Relaxed surfaces of Y4AlSe3 (Pm-3m)

Miller indices refer to the conventional cell with roughly a = 5.8 Å. A slab's termination, or an adsorbate's site, needn't be the most stable one. Unless it was free, the lattice is the bulk crystal's, which may come from another functional.

A (100) slab with N added as an adsorbate (4 Al, 1 N, 12 Se and 16 Y atoms), relaxed in RPBE with the first 16 atoms held:
33
Lattice="5.8903 5.8903 0 -5.8903 5.8903 0 0 0 24.1354" pbc="T T F"
Se 0 2.945 6.161
Se -2.945 5.89 6.161
Se 2.945 5.89 6.161
Se 0 8.835 6.161
Y -2.945 2.945 6.535
Y 2.945 2.945 6.535
Y 0 0 6.6
Y 0 5.89 6.6
Se 0 0 9.345
Al -2.945 2.945 9.345
Y 0 2.945 9.345
Al 2.945 2.945 9.345
Y -2.945 5.89 9.345
Se 0 5.89 9.345
Y 2.945 5.89 9.345
Y 0 8.835 9.345
Y -5.854 5.854 12.204
Se -2.918 5.884 12.23
Se 0.006 8.808 12.23
Y -2.939 2.939 12.3
Se -0.012 2.923 12.318
Y 0.023 5.867 12.258
Se 2.967 5.902 12.318
Y 2.935 2.955 12.352
Se -5.744 5.744 15.063
Y -2.901 6.046 15.056
Y -0.155 8.791 15.056
Se 0.034 5.856 15.242
Y -0.152 2.802 15.256
Y 3.088 6.043 15.256
Al 2.889 3.001 15.488
Al -3.122 3.122 15.5
N -1.926 1.926 16.169

A (100) slab with NH2 added as an adsorbate (4 Al, 2 H, 1 N, 12 Se and 16 Y atoms), relaxed in RPBE with the first 16 atoms held:
35
Lattice="5.8903 5.8903 0 -5.8903 5.8903 0 0 0 24.1354" pbc="T T F"
Se 0 2.945 6.161
Se -2.945 5.89 6.161
Se 2.945 5.89 6.161
Se 0 8.835 6.161
Y -2.945 2.945 6.535
Y 2.945 2.945 6.535
Y 0 0 6.6
Y 0 5.89 6.6
Se 0 0 9.345
Al -2.945 2.945 9.345
Y 0 2.945 9.345
Al 2.945 2.945 9.345
Y -2.945 5.89 9.345
Se 0 5.89 9.345
Y 2.945 5.89 9.345
Y 0 8.835 9.345
Se -0.007 2.945 12.223
Y -5.869 5.885 12.247
Se -2.926 5.898 12.222
Y 0.021 5.895 12.247
Se 2.964 5.883 12.222
Se -0.028 8.835 12.26
Y 2.94 8.835 12.34
Y 2.906 2.945 12.391
Y -2.875 5.818 15.021
Y 3.015 5.962 15.021
Y 0.018 2.945 15.087
Y 0.044 8.835 15.097
Se -5.827 5.88 15.235
Se 0.063 5.901 15.235
Al -2.923 2.945 15.399
Al -2.91 8.835 15.539
N 1.525 2.945 16.936
H 1.525 2.131 17.555
H 1.525 3.759 17.555

A (100) slab with NH2 added as an adsorbate (4 Al, 2 H, 1 N, 12 Se and 16 Y atoms), relaxed in RPBE with the first 16 atoms held:
35
Lattice="5.8903 5.8903 0 -5.8903 5.8903 0 0 0 24.1354" pbc="T T F"
Al -2.945 2.945 6.263
Al 2.945 2.945 6.263
Se 0 0 6.362
Se 0 5.89 6.362
Y 0 2.945 6.521
Y -2.945 5.89 6.521
Y 2.945 5.89 6.521
Y 0 8.835 6.521
Y 0 0 9.345
Y -2.945 2.945 9.345
Se 0 2.945 9.345
Y 2.945 2.945 9.345
Se -2.945 5.89 9.345
Y 0 5.89 9.345
Se 2.945 5.89 9.345
Se 0 8.835 9.345
Al 2.945 2.945 12.25
Se 0 5.89 12.2
Se 0 0 12.336
Al -2.946 2.945 12.251
Y -0.001 2.932 12.322
Y -2.953 5.89 12.32
Y 2.953 5.89 12.32
Y 0 8.848 12.322
Y -0.001 5.889 14.952
Y 2.944 2.944 15.066
Y 2.944 8.834 15.068
Se -0.001 2.993 15.433
Se -2.882 5.89 15.386
Se 2.88 5.889 15.386
Se -0.001 8.785 15.433
Y 5.889 5.889 15.516
N 5.889 5.889 17.66
H -0.002 0.817 18.271
H 0 10.96 18.271

A (100) slab (4 Al, 12 Se and 16 Y atoms), relaxed in RPBE with the first 16 atoms held:
32
Lattice="5.8903 5.8903 0 -5.8903 5.8903 0 0 0 24.1354" pbc="T T F"
Al -2.945 2.945 6.263
Al 2.945 2.945 6.263
Se 0 0 6.362
Se 0 5.89 6.362
Y 0 2.945 6.521
Y -2.945 5.89 6.521
Y 2.945 5.89 6.521
Y 0 8.835 6.521
Y 0 0 9.345
Y -2.945 2.945 9.345
Se 0 2.945 9.345
Y 2.945 2.945 9.345
Se -2.945 5.89 9.345
Y 0 5.89 9.345
Se 2.945 5.89 9.345
Se 0 8.835 9.345
Se 0 0 12.203
Se 0 5.89 12.203
Al -2.946 2.945 12.251
Y -0.001 2.945 12.338
Al 2.945 2.945 12.251
Y -2.945 5.89 12.339
Y 2.944 5.89 12.339
Y 0 8.835 12.338
Y -0.001 5.889 14.971
Y 5.889 5.889 14.972
Y 2.944 2.944 15.067
Y 2.944 8.834 15.069
Se -0.001 2.944 15.461
Se -2.946 5.89 15.462
Se 2.945 5.889 15.462
Se -0.001 8.835 15.461
